Relaxed structures from a DFT study of C at the asymmetric 52.2° grain boundary (3 -4 0)/(2 -11 10) (Σ75) in CsCl-type RuAl

They can include metastable forms and reference structures, such as a clean host or a free molecule. Learned potentials proposed many of the starting structures, and made any amorphous part.

A form of the boundary (Al155C12Ru155), relaxed in r2SCAN:
322
Lattice="8.9491 0 0.0058 -2.983 14.9152 -0.0014 0.4357 -3.4768 32.0273" pbc="T T T"
Ru -1.492 7.458 0
Ru 1.487 7.456 0.002
Al 0.009 5.363 0.284
Al 2.986 5.37 0.287
Al 5.97 5.364 0.282
Ru 1.5 3.277 0.594
Ru 4.477 3.277 0.579
Ru 7.462 3.276 0.587
Al 0.002 1.194 0.902
Al 2.982 1.187 0.896
Al 5.966 1.192 0.9
Ru -1.503 14.017 1.193
Ru 1.49 14.02 1.201
Ru 4.471 14.023 1.191
Al -0.008 11.935 1.507
Al 2.986 11.933 1.497
Al 5.947 11.931 1.492
Ru -1.495 9.846 1.801
Ru 1.489 9.846 1.8
Ru 4.471 9.84 1.799
Al 0.009 7.758 2.098
Al 2.985 7.752 2.091
Al 5.974 7.755 2.093
Ru 1.502 5.665 2.375
Ru 4.488 5.661 2.364
Ru 7.468 5.662 2.361
Al 0.002 3.577 2.68
Al 2.99 3.58 2.668
Al 5.973 3.571 2.668
Ru 1.486 1.493 2.999
Ru 4.462 1.496 2.988
Ru 7.463 1.489 2.995
Al -0.035 14.328 3.276
Al 2.999 14.325 3.296
Al 5.944 14.32 3.293
Ru -1.53 12.229 3.572
Ru 1.496 12.233 3.582
Ru 4.455 12.226 3.596
Al 2.955 10.149 3.89
Al 5.963 10.142 3.895
Al 0.008 10.152 3.894
Ru -1.474 8.067 4.177
Ru 1.509 8.076 4.191
Ru 4.483 8.059 4.165
Al 0.022 5.955 4.436
Al 3.017 5.958 4.447
Al 5.99 5.961 4.434
Ru 1.511 3.858 4.76
Ru 4.481 3.854 4.756
Ru 7.456 3.878 4.763
Al -0.018 1.825 5.136
Al 2.959 1.813 5.129
Al 5.984 1.806 5.081
Ru 4.458 -0.226 5.323
Ru 7.459 -0.274 5.45
Ru 1.414 -0.236 5.409
Al -0.029 12.641 5.486
Al 5.897 12.53 5.661
Al 2.988 12.556 5.673
Ru -1.434 10.425 6.022
Ru 4.402 10.429 5.974
Al 5.98 8.348 6.231
Ru 1.437 10.436 6.162
Al 0.05 8.299 6.252
Al 3.047 8.297 6.261
Ru 1.545 6.206 6.534
Ru 4.569 6.241 6.562
Ru 7.524 6.269 6.551
Al 0.003 4.17 6.738
Al 3.027 4.192 6.776
Al 5.975 4.191 6.791
Ru 4.452 2.165 7.316
Ru 7.411 2.206 7.313
C -0.045 11.363 7.256
Al 2.916 0.01 7.359
Al 5.879 0.049 7.357
Ru 1.541 2.198 7.489
Al -0.045 0.092 7.577
Ru -1.476 12.751 7.628
Ru 1.394 12.925 7.621
Al 5.83 10.631 7.832
Al 3.072 10.517 8.115
Ru 4.389 12.78 8.179
Al 3.148 6.285 8.519
Ru 1.644 8.328 8.472
Ru -1.374 8.61 8.495
Al 0.124 6.254 8.567
Al 6.146 6.398 8.56
Ru 4.658 8.539 8.584
C 3.099 1.768 8.663
C 7.434 3.389 8.818
Ru 0.707 10.728 8.985
C 0.127 8.791 9.646
Ru 4.324 0.487 9.664
C 6.145 9.356 9.746
Ru -1.839 11.28 9.746
Al -0.221 13.399 9.742
Ru 0.287 -0.974 9.839
Al 6.897 0.004 9.804
Al 2.318 12.619 9.763
Ru 8.323 2.01 9.937
C 5.271 12.126 9.941
Ru 3.236 3.254 9.987
Al 1.705 1.153 10.094
Al 5.725 2.631 10.086
Ru 7.286 4.722 10.23
Al 0.827 4.032 10.488
Al 4.639 5.406 10.694
Ru 2.043 6.179 10.663
Ru 6.133 7.542 10.805
Al 3.599 8.147 10.987
Al -0.38 6.849 11.079
Ru 1.181 8.888 11.205
Ru 5.106 10.218 11.205
Al -1.247 9.538 11.434
Ru 0.29 11.658 11.524
Ru 4.162 12.949 11.463
Al 2.681 10.846 11.633
Ru 2.274 -0.432 11.937
Al -2.207 12.427 11.86
Al 4.688 -1.07 11.978
Al 8.704 0.257 12.031
Ru 6.235 0.943 11.994
Al 3.746 1.661 12.129
Ru 1.257 2.347 12.282
Al 7.713 3.028 12.336
Ru 5.227 3.713 12.381
Al 2.727 4.435 12.564
Ru 0.207 5.099 12.747
Al 6.654 5.821 12.819
Ru 4.182 6.525 12.894
Al 1.697 7.184 13.088
Ru -0.801 7.907 13.228
Al 5.672 8.6 13.23
Ru 3.227 9.243 13.37
Al 0.731 10 13.522
Ru -1.774 10.696 13.575
Al 4.691 11.383 13.63
Ru 2.231 12.097 13.74
Ru 0.212 -1.42 13.949
Al -0.245 12.795 13.865
Al 6.7 -0.734 13.959
Ru 4.226 0.006 14.138
Al 1.734 0.659 14.216
Ru 8.193 1.352 14.262
Al 5.723 2.061 14.333
Ru 3.232 2.745 14.451
Al 0.743 3.422 14.609
Ru 7.193 4.13 14.66
Al 4.709 4.821 14.752
Ru 2.222 5.522 14.925
Al -0.273 6.203 15.064
Ru 6.18 6.915 15.118
Al 3.7 7.601 15.262
Ru 1.211 8.295 15.377
Al -1.278 9.005 15.492
Ru 5.196 9.695 15.534
Al 2.72 10.379 15.624
Ru 0.222 11.085 15.769
Al -2.257 11.769 15.833
Ru 4.212 12.486 15.903
Al 4.703 -1.738 16.014
Ru 2.211 -1.046 16.125
Al 8.68 -0.33 16.194
Ru 6.2 0.355 16.259
Al 3.703 1.061 16.403
Ru 1.227 1.745 16.494
Al 7.701 2.435 16.535
Ru 5.212 3.145 16.65
Al 2.723 3.839 16.765
Ru 0.243 4.524 16.909
Al 6.695 5.237 16.963
Ru 4.201 5.917 17.102
Al 1.714 6.619 17.275
Ru -0.77 7.31 17.367
Al 5.68 8.018 17.419
Ru 3.19 8.694 17.576
Al 0.7 9.379 17.694
Ru -1.771 10.088 17.765
Al 4.689 10.781 17.811
Ru 2.197 11.434 17.889
Al -0.278 12.174 18.068
Ru 6.211 12.86 18.078
Al 6.668 -1.355 18.162
Ru 4.192 -0.657 18.287
Al 1.732 0.057 18.398
Ru 8.197 0.744 18.452
Al 5.692 1.44 18.505
Ru 3.196 2.196 18.657
Al 0.75 2.84 18.797
Ru 7.224 3.532 18.799
Al 4.726 4.255 18.939
Ru 2.241 4.915 19.133
Al -0.231 5.619 19.208
Ru 6.215 6.341 19.28
Al 3.695 7.004 19.463
Ru 1.196 7.726 19.647
Al -1.29 8.412 19.691
Ru 5.165 9.093 19.745
Al 2.677 9.779 19.898
Ru 0.188 10.497 20.033
Al -2.282 11.183 19.996
Al 1.735 12.509 20.049
Ru 4.149 11.872 20.09
Al 8.629 -0.987 20.167
Al 3.741 0.594 20.394
Ru 6.133 -0.219 20.503
Ru 2.261 -1.509 20.564
Al 7.67 1.902 20.593
Ru 1.317 1.221 20.823
Ru 5.241 2.552 20.822
Al 6.802 4.59 20.948
Al 2.824 3.293 21.04
Ru 0.289 3.898 21.222
Al 1.784 6.034 21.333
Ru 4.38 5.261 21.364
Al 5.596 7.408 21.54
Ru -0.864 6.718 21.798
Al 0.698 8.808 21.942
Al 4.718 10.287 21.933
Ru 3.187 8.185 22.041
C 1.151 -0.686 22.086
Ru -1.9 9.43 22.09
Al -0.474 11.435 22.223
Ru 6.135 12.414 22.188
Al 6.644 -1.96 22.285
Al 4.105 -1.18 22.265
Ru 8.262 0.159 22.281
C 0.278 2.083 22.281
C 6.295 2.649 22.381
Ru 2.099 10.953 22.363
Ru 5.715 0.712 23.042
C -1.011 8.05 23.209
Ru 1.764 2.901 23.444
C 3.324 9.672 23.364
Ru 7.797 2.829 23.532
Al 0.277 5.041 23.467
Al 3.274 5.155 23.508
Al 6.299 5.185 23.461
Ru 4.778 3.112 23.555
Ru 2.033 -1.34 23.849
Al 3.351 0.923 23.912
Al 0.593 0.808 24.195
Ru 5.028 -1.485 24.406
Ru 7.899 -1.311 24.399
Ru 4.882 9.241 24.538
Al 6.468 11.348 24.45
Ru -0.988 9.234 24.714
Ru 1.97 9.275 24.711
Al 0.544 11.39 24.671
Al 3.507 11.429 24.668
C 6.467 0.076 24.772
Al 0.447 7.249 25.236
Al 3.395 7.248 25.251
Al 6.42 7.269 25.289
Ru -1.102 5.171 25.476
Ru 1.853 5.199 25.465
Ru 4.877 5.234 25.494
Al 0.442 3.091 25.796
Al 3.376 3.142 25.766
Al 6.373 3.141 25.775
Ru 4.985 1.004 25.865
Ru 7.856 1.015 26.005
Ru 2.021 1.011 26.053
Al 0.525 -1.091 26.366
Al 3.435 -1.116 26.354
Al 6.452 -1.202 26.541
Ru -1.036 11.714 26.577
Ru 5.009 11.675 26.618
Ru 1.965 11.665 26.704
Al 0.439 9.633 26.946
Al 3.463 9.627 26.898
Al 6.44 9.614 26.891
Ru -1.033 7.561 27.264
Ru 1.942 7.586 27.271
Ru 4.912 7.581 27.268
Al 0.432 5.479 27.593
Al 3.405 5.482 27.58
Al 6.4 5.484 27.591
Ru 4.913 3.364 27.836
Ru 1.94 3.38 27.862
Ru 7.897 3.373 27.85
Al 0.46 1.298 28.132
Al 3.468 1.291 28.138
Al 6.415 1.288 28.133
Ru 1.967 -0.786 28.431
Ru 4.926 -0.794 28.445
Ru 7.952 -0.789 28.455
Al 0.478 -2.88 28.734
Al 3.423 -2.886 28.731
Al 6.458 -2.888 28.751
Ru 1.96 9.944 29.039
Ru 4.937 9.946 29.028
Ru -1.04 9.951 29.032
Al 6.421 7.863 29.347
Al 0.45 7.868 29.359
Al 3.433 7.86 29.359
Ru -1.045 5.777 29.666
Ru 1.935 5.778 29.663
Ru 4.921 5.775 29.652
Al 0.449 3.685 29.934
Al 3.438 3.688 29.937
Al 6.414 3.681 29.929
Ru 1.952 1.599 30.228
Ru 4.933 1.594 30.227
Ru 7.918 1.594 30.226
Al 0.476 -0.491 30.535
Al 3.436 -0.494 30.53
Al 6.431 -0.496 30.52
Ru 1.952 -2.584 30.836
Ru 4.932 -2.58 30.826
Ru 7.925 -2.578 30.834
Al 0.457 10.247 31.127
Al 6.421 10.245 31.125
Al 3.441 10.253 31.131
Ru -1.039 8.164 31.441
Ru 1.945 8.163 31.448
Ru 4.923 8.162 31.433
Al 0.453 6.076 31.745
Al 3.437 6.069 31.74
Al 6.414 6.076 31.743
Ru 4.936 3.984 32.025

A form of the boundary (Al155C12Ru155), relaxed in r2SCAN:
322
Lattice="8.9491 0 0.0011 -2.983 14.9152 -0.0081 2.7863 2.6238 32.0987" pbc="T T T"
Ru 1.499 7.44 -0.005
Ru -1.491 7.458 0
Ru 4.471 7.458 0.006
Al 0.001 5.359 0.249
Al 2.984 5.357 0.258
Al 5.968 5.359 0.258
Ru 1.496 3.271 0.562
Ru 4.479 3.271 0.563
Ru 7.462 3.271 0.56
Al 0.005 1.189 0.89
Al 2.987 1.188 0.885
Al 5.972 1.188 0.887
Ru -1.491 14.017 1.206
Ru 1.49 14.021 1.21
Ru 4.479 14.019 1.206
Al -0.003 11.943 1.54
Al 2.983 11.944 1.539
Al 5.956 11.937 1.541
Ru -1.494 9.856 1.833
Ru 1.485 9.858 1.825
Ru 4.463 9.854 1.825
Al 0.007 7.756 2.074
Al 2.965 7.757 2.081
Al 5.953 7.756 2.081
Ru 1.484 5.653 2.33
Ru 4.466 5.656 2.337
Ru 7.46 5.656 2.331
Al 0.007 3.56 2.654
Al 2.985 3.562 2.655
Al 5.98 3.563 2.652
Ru 1.508 1.474 2.977
Ru 4.487 1.474 2.978
Ru 7.471 1.476 2.98
Al -0.012 14.312 3.319
Al 3.003 14.316 3.302
Al 5.978 14.312 3.3
Ru -1.501 12.231 3.637
Ru 1.49 12.248 3.634
Ru 4.468 12.245 3.655
Al 0.02 10.175 3.943
Al 2.969 10.172 3.93
Al 5.92 10.167 3.933
Ru 4.436 8.076 4.149
Ru 7.452 8.092 4.129
Ru 1.478 8.076 4.17
Al 2.946 5.943 4.376
Al -0.006 5.959 4.384
Al 5.963 5.961 4.362
Ru 1.493 3.864 4.746
Ru 4.498 3.852 4.732
Ru 7.476 3.86 4.749
Al 8.986 1.79 5.039
Al 3.011 1.787 5.057
Al 6.001 1.783 5.064
Ru 1.52 14.616 5.389
Ru 4.524 14.62 5.427
Ru -1.516 14.607 5.451
Al 0.011 12.551 5.738
Al 2.976 12.545 5.771
Al 5.935 12.521 5.774
Ru 7.424 10.481 6
Ru 1.518 10.48 6.094
Ru 4.396 10.484 6.104
Al -0.018 8.408 6.226
Al 5.904 8.393 6.157
Al 2.933 8.383 6.279
Ru 4.425 6.245 6.396
Ru 7.413 6.306 6.436
Ru 1.456 6.275 6.495
Al 3.012 4.146 6.719
Al 6.013 4.239 6.748
Al 0.002 4.278 6.772
Ru 1.518 2.15 7.222
Ru 7.624 2.14 7.298
Ru 4.679 2.16 7.308
Al 3.029 14.822 7.315
Al 0.073 15.018 7.307
Al 5.961 14.877 7.544
Al 5.882 10.624 8.038
Al -0.006 10.809 7.982
Ru -1.575 12.751 7.989
Ru 1.45 12.953 8.115
Ru 7.327 8.624 8.304
Al -0.134 6.53 8.422
Al 2.963 6.509 8.38
Al 5.833 6.524 8.353
Ru 4.41 8.577 8.363
Al 2.929 10.749 8.413
C 6.189 2.691 8.501
C 0.248 3.171 8.516
Ru 1.318 8.626 8.547
Ru 4.552 12.864 8.528
Ru 6.212 0.89 9.501
C -0.274 9.413 9.514
C 6.17 12.135 9.514
Ru -0.633 14.472 9.584
Al 3.797 1.623 9.665
Ru 1.311 2.113 9.818
Ru 5.351 3.658 9.934
C 1.339 13.57 9.929
Al 7.755 2.843 9.975
Ru 0.453 4.783 10.042
Al 2.908 4.301 10.228
Ru 4.382 6.335 10.41
C 6.656 15.206 10.381
Al 6.946 5.618 10.511
Ru 7.341 10.633 10.464
Ru 8.409 7.745 10.626
Al 5.859 8.409 10.582
Ru 3.363 9.133 10.631
Al 1.876 7.034 10.684
Ru 2.358 12.064 10.809
Al 4.74 11.193 10.941
Al 1.062 9.881 10.981
Ru 6.284 13.291 11.123
Al -0.142 12.605 11.317
Al 3.867 14.044 11.43
Ru 1.428 14.726 11.496
Ru 8.405 1.091 11.688
Al 5.849 1.913 11.891
Ru 3.395 2.61 11.998
Al -0.95 15.464 11.956
Al 0.912 3.293 12.163
Ru 7.392 3.922 12.199
Al 4.915 4.709 12.389
Ru 2.399 5.363 12.439
Al 8.886 6.027 12.538
Ru 6.407 6.81 12.602
Al 3.889 7.49 12.67
Ru 1.4 8.178 12.83
Ru 5.396 9.564 12.816
Al 7.873 8.881 12.879
Al 2.911 10.264 13.008
Ru 0.398 10.967 13.081
Al 6.841 11.628 13.177
Ru 4.376 12.34 13.221
Al 1.913 13.027 13.397
Ru -0.603 13.688 13.55
Al 5.858 14.409 13.665
Ru 3.384 15.125 13.719
Al 0.906 15.838 13.921
Ru 1.369 1.616 14.022
Al 7.843 2.294 14.1
Ru 5.376 3 14.19
Al 2.895 3.699 14.319
Ru 9.347 4.385 14.414
Al 6.861 5.087 14.492
Ru 4.386 5.812 14.62
Al 1.897 6.473 14.709
Ru 8.358 7.176 14.775
Al 5.869 7.893 14.866
Ru 3.396 8.567 14.946
Al 0.898 9.27 15.068
Ru 7.358 9.957 15.111
Al 4.878 10.639 15.165
Ru 2.395 11.342 15.294
Al -0.09 12.014 15.426
Ru 6.356 12.716 15.49
Al 3.882 13.42 15.598
Ru 1.401 14.11 15.71
Al -1.086 14.806 15.818
Ru 5.371 15.514 15.925
Al 2.887 16.219 16.042
Ru 3.386 2.008 16.175
Al 9.842 2.716 16.281
Ru 7.355 3.412 16.39
Al 4.874 4.102 16.502
Ru 2.401 4.806 16.61
Al 8.846 5.508 16.674
Ru 6.361 6.181 16.805
Al 3.878 6.883 16.935
Ru 1.399 7.565 16.988
Al 7.858 8.252 17.032
Ru 5.361 8.955 17.154
Al 2.887 9.629 17.234
Ru 0.398 10.347 17.325
Al 6.86 11.049 17.391
Ru 4.37 11.71 17.48
Al 1.896 12.436 17.608
Ru -0.59 13.137 17.686
Al 5.861 13.823 17.78
Ru 3.381 14.522 17.91
Al 0.913 15.228 18
Ru 7.387 15.906 18.078
Al 7.85 1.684 18.179
Ru 5.372 2.397 18.381
Al 2.898 3.113 18.435
Ru 9.36 3.835 18.55
Al 6.843 4.495 18.702
Ru 4.381 5.182 18.879
Al 1.916 5.894 18.922
Ru 8.359 6.555 19.018
Al 5.846 7.258 19.092
Al 0.883 8.641 19.221
Ru 3.36 7.958 19.284
Ru 7.356 9.344 19.27
Al 4.868 10.032 19.43
Ru 2.349 10.712 19.498
Al -0.13 11.496 19.562
Ru 6.357 12.159 19.661
Al 3.842 12.813 19.711
Ru 1.364 13.6 19.901
Al 7.844 14.229 19.937
Al 9.707 2.059 20.144
Ru 5.361 14.912 20.102
Al 2.907 15.609 20.208
Ru 0.352 16.431 20.412
Ru 7.328 2.796 20.604
Al 4.889 3.478 20.67
Al 8.899 4.917 20.783
Ru 2.472 4.231 20.977
Al 7.695 7.641 21.119
Al 4.017 6.329 21.158
Ru 6.398 5.458 21.291
Al 6.881 10.488 21.416
Ru 5.393 8.389 21.469
Al 2.897 9.114 21.518
Ru 0.348 9.777 21.473
Ru 1.415 6.89 21.636
Al 1.81 11.904 21.588
C 2.1 2.317 21.719
Ru 4.375 11.188 21.689
Al 5.849 13.222 21.872
Ru 8.303 12.739 22.058
Al 1.001 14.679 22.124
C 7.418 3.952 22.17
Ru 3.406 13.864 22.165
Ru 7.446 15.41 22.282
Al 4.959 15.899 22.435
Ru 9.39 3.051 22.516
C 2.587 5.387 22.586
C 9.03 8.11 22.586
Ru 2.545 16.632 22.599
Ru 4.204 4.658 23.572
Ru 7.439 8.897 23.553
C 8.508 14.351 23.584
C 2.567 14.832 23.599
Al 5.828 6.773 23.687
Ru 4.346 8.945 23.737
Al 2.923 10.998 23.747
Al 5.793 11.013 23.72
Al 8.891 10.992 23.677
Ru 1.43 8.898 23.795
Ru 7.307 4.569 23.985
Ru 10.331 4.771 24.111
Al 8.762 6.713 24.117
Al 2.874 6.898 24.062
Al 2.795 2.645 24.555
Al 8.683 2.504 24.793
Al 5.728 2.7 24.784
Ru 1.132 15.382 24.802
Ru 4.078 15.362 24.792
Ru 7.238 15.372 24.878
Al 8.754 13.245 25.328
Al 2.743 13.283 25.352
Al 5.744 13.376 25.38
Ru 7.3 11.247 25.605
Ru 1.344 11.217 25.664
Ru 4.331 11.277 25.704
Al 5.823 9.14 25.82
Al 2.852 9.129 25.943
Al 8.775 9.114 25.873
Ru 4.361 7.039 25.996
Ru 7.238 7.043 26.006
Ru 1.332 7.041 26.1
Al 2.821 5.001 26.326
Al 5.781 4.977 26.329
Al 8.745 4.971 26.362
Ru 10.273 2.915 26.648
Ru 4.232 2.902 26.672
Ru 7.236 2.906 26.711
Al 2.756 15.74 27.035
Al 5.745 15.736 27.043
Al -0.23 15.733 27.061
Ru 1.281 13.662 27.351
Ru 4.258 13.67 27.367
Ru 7.263 13.658 27.354
Al 2.794 11.562 27.738
Al 5.811 11.58 27.723
Al 8.762 11.564 27.716
Ru 7.278 9.446 27.929
Ru 1.304 9.431 27.971
Ru 4.321 9.446 27.951
Al 5.788 7.35 28.169
Al 8.736 7.347 28.157
Al 2.837 7.355 28.166
Ru 4.288 5.278 28.445
Ru 7.266 5.275 28.465
Ru 10.257 5.291 28.463
Al 2.778 3.211 28.8
Al 5.754 3.207 28.798
Al 8.768 3.21 28.781
Ru 1.286 16.047 29.12
Ru 4.27 16.049 29.122
Ru 7.249 16.048 29.122
Al 2.777 13.959 29.448
Al 5.771 13.96 29.444
Al 8.75 13.962 29.446
Ru 1.296 11.866 29.769
Ru 4.29 11.866 29.763
Ru 7.273 11.87 29.77
Al 2.803 9.766 30.018
Al 5.791 9.765 30.018
Al 8.75 9.766 30.025
Ru 4.293 7.669 30.275
Ru 7.271 7.665 30.275
Ru 10.251 7.667 30.266
Al 2.8 5.585 30.559
Al 5.773 5.578 30.56
Al 8.759 5.58 30.56
Ru 4.278 3.504 30.894
Ru 7.266 3.502 30.89
Ru 10.248 3.505 30.894
Al 2.784 16.335 31.213
Al 5.769 16.334 31.215
Al 8.752 16.333 31.21
Ru 1.295 14.251 31.54
Ru 4.277 14.252 31.536
Ru 7.261 14.251 31.538
Al 2.789 12.163 31.842
Al 5.772 12.166 31.842
Al 8.755 12.163 31.851
